Relaxed crystal structures

Ta13W3 (Pm-3m), relaxed in r2SCAN:
{"group": "Pm-3m", "cell": {"a": 6.548}, "sites": [["Ta", "1a", 0, 0, 0], ["Ta", "1b", 0.5, 0.5, 0.5], ["Ta", "3c", 0, 0.5, 0.5], ["W", "3d", 0.5, 0, 0], ["Ta", "8g", 0.2476, 0.2476, 0.2476]]}
